Relaxed surfaces of MoGaB (Cmcm)

Miller indices refer to the conventional cell with roughly a = 3.2 Å, b = 14.2 Å, c = 3.1 Å. A slab's termination, or an adsorbate's site, needn't be the most stable one. Unless it was free, the lattice is the bulk crystal's, which may come from another functional.

A (010) slab with C added as an adsorbate (16 B, 1 C, 16 Ga and 16 Mo atoms), relaxed in r2SCAN with the first 24 atoms held:
49
Lattice="0 6.4611 0 -6.264 -3.2305 0 0 0 26.9978" pbc="T T F"
Ga -5.481 0 5.992
Ga -2.349 0 5.992
Ga -5.481 3.231 5.992
Ga -2.349 3.231 5.992
Mo -3.915 -1.615 7.594
Mo -3.915 1.615 7.594
Mo -0.783 1.615 7.594
Mo -0.783 4.846 7.594
B -5.481 0 8.343
B -2.349 0 8.343
B -5.481 3.231 8.343
B -2.349 3.231 8.343
B -3.915 0 9.253
B -0.783 0 9.253
B -3.915 3.231 9.253
B -0.783 3.231 9.253
Mo -5.481 -1.615 10.035
Mo -5.481 1.615 10.035
Mo -2.349 1.615 10.035
Mo -2.349 4.846 10.035
Ga -3.915 0 11.575
Ga -0.783 0 11.575
Ga -3.915 3.231 11.575
Ga -0.783 3.231 11.575
Ga -5.483 -1.617 12.919
Ga -5.483 1.617 12.919
Ga -2.347 1.614 12.919
Ga -2.347 4.847 12.919
Mo -0.783 0 14.426
Mo -3.942 0 14.457
Mo -3.888 3.231 14.457
Mo -0.783 3.231 14.48
B -5.484 -1.628 15.244
B -5.484 1.628 15.244
B -2.346 1.602 15.244
B -2.346 4.859 15.244
B -3.915 -1.615 16.129
B -3.915 1.615 16.129
B -0.783 1.645 16.15
B -0.783 4.816 16.15
Mo -2.237 0 16.907
Mo -5.593 3.231 16.907
Mo -5.479 0 16.971
Mo -2.351 3.231 16.971
Ga -3.915 -1.615 18.398
Ga -3.915 1.615 18.398
C -0.783 0 18.611
Ga -0.783 1.879 18.765
Ga -0.783 4.582 18.765

A (010) slab with O added as an adsorbate (16 B, 16 Ga, 16 Mo and 1 O atoms), relaxed in r2SCAN with the first 24 atoms held:
49
Lattice="0 6.4611 0 -6.264 -3.2305 0 0 0 26.9978" pbc="T T F"
Ga -5.481 0 5.992
Ga -2.349 0 5.992
Ga -5.481 3.231 5.992
Ga -2.349 3.231 5.992
Mo -3.915 -1.615 7.594
Mo -3.915 1.615 7.594
Mo -0.783 1.615 7.594
Mo -0.783 4.846 7.594
B -5.481 0 8.343
B -2.349 0 8.343
B -5.481 3.231 8.343
B -2.349 3.231 8.343
B -3.915 0 9.253
B -0.783 0 9.253
B -3.915 3.231 9.253
B -0.783 3.231 9.253
Mo -5.481 -1.615 10.035
Mo -5.481 1.615 10.035
Mo -2.349 1.615 10.035
Mo -2.349 4.846 10.035
Ga -3.915 0 11.575
Ga -0.783 0 11.575
Ga -3.915 3.231 11.575
Ga -0.783 3.231 11.575
Ga -5.481 -1.609 12.923
Ga -5.481 1.623 12.914
Ga -2.346 1.609 12.918
Ga -2.352 4.839 12.918
Mo -3.902 0.001 14.453
Mo -0.797 -0.001 14.457
Mo -3.901 3.23 14.457
Mo -0.796 3.232 14.453
B -5.481 -1.627 15.238
B -5.481 1.604 15.201
B -2.351 1.638 15.262
B -2.347 4.869 15.262
B -3.903 -1.613 16.149
B -3.909 1.619 16.147
B -0.795 1.618 16.149
B -0.789 4.849 16.147
Mo -5.481 -0.06 16.834
Mo -5.481 3.17 16.838
Mo -2.333 0.064 16.962
Mo -2.365 3.295 16.962
Ga -3.976 -1.609 18.489
Ga -3.811 1.584 18.515
Ga -0.722 1.621 18.489
Ga -0.887 4.814 18.515
O -5.481 2.261 19.043

A (010) slab with O added as an adsorbate (16 B, 16 Ga, 16 Mo and 1 O atoms), relaxed in r2SCAN with the first 24 atoms held:
49
Lattice="0 6.4611 0 -6.264 -3.2305 0 0 0 26.9978" pbc="T T F"
Ga -5.481 0 5.992
Ga -2.349 0 5.992
Ga -5.481 3.231 5.992
Ga -2.349 3.231 5.992
Mo -3.915 -1.615 7.594
Mo -3.915 1.615 7.594
Mo -0.783 1.615 7.594
Mo -0.783 4.846 7.594
B -5.481 0 8.343
B -2.349 0 8.343
B -5.481 3.231 8.343
B -2.349 3.231 8.343
B -3.915 0 9.253
B -0.783 0 9.253
B -3.915 3.231 9.253
B -0.783 3.231 9.253
Mo -5.481 -1.615 10.035
Mo -5.481 1.615 10.035
Mo -2.349 1.615 10.035
Mo -2.349 4.846 10.035
Ga -3.915 0 11.575
Ga -0.783 0 11.575
Ga -3.915 3.231 11.575
Ga -0.783 3.231 11.575
Ga -5.481 -1.613 12.913
Ga -5.481 1.613 12.913
Ga -2.349 1.615 12.92
Ga -2.349 4.846 12.92
Mo -0.806 0 14.428
Mo -3.892 3.231 14.428
Mo -3.936 0 14.492
Mo -0.762 3.231 14.492
B -5.481 -1.61 15.208
B -5.481 1.61 15.208
B -2.349 1.615 15.261
B -2.349 4.846 15.261
B -3.912 -1.616 16.143
B -3.912 1.616 16.143
B -0.786 1.614 16.143
B -0.786 4.847 16.143
Mo -5.481 3.231 16.761
Mo -2.295 0 16.923
Mo -2.403 3.231 16.923
Mo -5.481 0 17.035
Ga -3.964 -1.744 18.517
Ga -0.734 1.487 18.517
Ga -3.964 1.744 18.517
Ga -0.734 4.974 18.517
O -5.481 3.231 19.001

A (010) slab (16 B, 16 Ga and 16 Mo atoms), relaxed in r2SCAN with the first 24 atoms held:
48
Lattice="0 6.4611 0 -6.264 -3.2305 0 0 0 26.9978" pbc="T T F"
Ga -5.481 0 5.992
Ga -2.349 0 5.992
Ga -5.481 3.231 5.992
Ga -2.349 3.231 5.992
Mo -3.915 -1.615 7.594
Mo -3.915 1.615 7.594
Mo -0.783 1.615 7.594
Mo -0.783 4.846 7.594
B -5.481 0 8.343
B -2.349 0 8.343
B -5.481 3.231 8.343
B -2.349 3.231 8.343
B -3.915 0 9.253
B -0.783 0 9.253
B -3.915 3.231 9.253
B -0.783 3.231 9.253
Mo -5.481 -1.615 10.035
Mo -5.481 1.615 10.035
Mo -2.349 1.615 10.035
Mo -2.349 4.846 10.035
Ga -3.915 0 11.575
Ga -0.783 0 11.575
Ga -3.915 3.231 11.575
Ga -0.783 3.231 11.575
Ga -5.481 -1.616 12.919
Ga -5.481 1.614 12.918
Ga -2.349 1.614 12.919
Ga -2.349 4.845 12.919
Mo -3.914 -0.003 14.457
Mo -0.783 -0.003 14.456
Mo -3.915 3.227 14.456
Mo -0.784 3.228 14.457
B -5.481 -1.617 15.241
B -5.481 1.613 15.241
B -2.349 1.613 15.239
B -2.349 4.843 15.239
B -3.916 -1.616 16.144
B -3.916 1.613 16.144
B -0.782 1.614 16.144
B -0.782 4.844 16.144
Mo -5.481 0.001 16.903
Mo -2.349 -0.001 16.903
Mo -5.481 3.231 16.905
Mo -2.349 3.229 16.903
Ga -3.914 -1.615 18.492
Ga -3.912 1.613 18.492
Ga -0.784 1.616 18.492
Ga -0.786 4.844 18.492
